Relaxed crystal structures

CuSe4S2Br2 (P-1), relaxed in r2SCAN+rVV10:
{"group": "P-1", "cell": {"a": 4.111, "b": 7.668, "c": 7.913, "alpha": 65.93, "beta": 87.13, "gamma": 83.88}, "sites": [["Cu", "1a", 0, 0, 0], ["Se", "2i", 0.1537, 0.233, 0.4774], ["Se", "2i", 0.1642, 0.7209, 0.2794], ["S", "2i", 0.0675, 0.5137, 0.7556], ["Br", "2i", 0.4341, 0.8635, 0.8567]]}

Tc2SBr2Cl4 (C2/m), relaxed in r2SCAN+rVV10:
{"group": "C2/m", "cell": {"a": 11.953, "b": 3.42, "c": 10.436, "beta": 92.37}, "sites": [["S", "2a", 0, 0, 0], ["Tc", "4i", 0.0653, 0, 0.8069], ["Br", "4i", 0.1433, 0, 0.5903], ["Cl", "4i", 0.2017, 0.5, 0.8633], ["Cl", "4i", 0.9364, 0.5, 0.731]]}

Tc2OBr2Cl4 (C2/m), relaxed in r2SCAN+rVV10:
{"group": "C2/m", "cell": {"a": 12.409, "b": 3.514, "c": 9.377, "beta": 92.46}, "sites": [["O", "2a", 0, 0, 0], ["Tc", "4i", 0.0586, 0, 0.1864], ["Cl", "4i", 0.1434, 0, 0.4092], ["Cl", "4i", 0.1823, 0.5, 0.1195], ["Br", "4i", 0.926, 0.5, 0.2676]]}

Ru2OBr2Cl4 (C2/m), relaxed in r2SCAN+rVV10:
{"group": "C2/m", "cell": {"a": 11.934, "b": 3.632, "c": 9.146, "beta": 92.59}, "sites": [["O", "2a", 0, 0, 0], ["Ru", "4i", 0.0573, 0, 0.1842], ["Cl", "4i", 0.1418, 0, 0.4097], ["Cl", "4i", 0.1813, 0.5, 0.1241], ["Br", "4i", 0.9291, 0.5, 0.2631]]}

Ru2OBr2Cl4 (Cm), relaxed in r2SCAN+rVV10:
{"group": "Cm", "cell": {"a": 12.135, "b": 3.633, "c": 9.086, "beta": 95.39}, "sites": [["O", "2a", 0.0329, 0, 0.9835], ["Ru", "2a", 0.0901, 0, 0.1726], ["Ru", "2a", 0.973, 0, 0.7957], ["Cl", "2a", 0.1635, 0, 0.409], ["Cl", "2a", 0.891, 0, 0.5631], ["Br", "2a", 0.2244, 0.5, 0.1223], ["Br", "2a", 0.0994, 0.5, 0.724], ["Cl", "2a", 0.971, 0.5, 0.2331], ["Cl", "2a", 0.8508, 0.5, 0.8497]]}

Ru2OBr2Cl4 (C2/m), relaxed in r2SCAN+rVV10:
{"group": "C2/m", "cell": {"a": 11.749, "b": 3.558, "c": 9.529, "beta": 91.8}, "sites": [["O", "2a", 0, 0, 0], ["Ru", "4i", 0.0553, 0, 0.178], ["Br", "4i", 0.1334, 0, 0.4134], ["Cl", "4i", 0.183, 0.5, 0.1248], ["Cl", "4i", 0.9305, 0.5, 0.2405]]}

Mo2OBr2Cl4 (P-1), relaxed in r2SCAN+rVV10:
{"group": "P-1", "cell": {"a": 7.065, "b": 6.709, "c": 9.314, "alpha": 90.33, "beta": 99.89, "gamma": 74.42}, "sites": [["O", "2i", 0.0008, 0.2133, -0.0003], ["Mo", "2i", 0.121, 0.1855, 0.1957], ["Mo", "2i", 0.1195, 0.7494, 0.1959], ["Cl", "2i", 0.2705, 0.1767, 0.4364], ["Cl", "2i", 0.2698, 0.6788, 0.4361], ["Br", "2i", 0.4029, 0.8854, 0.1438], ["Br", "2i", 0.8503, 0.0457, 0.265], ["Cl", "2i", 0.3336, 0.4073, 0.1388], ["Cl", "2i", 0.8977, 0.5301, 0.235]]}
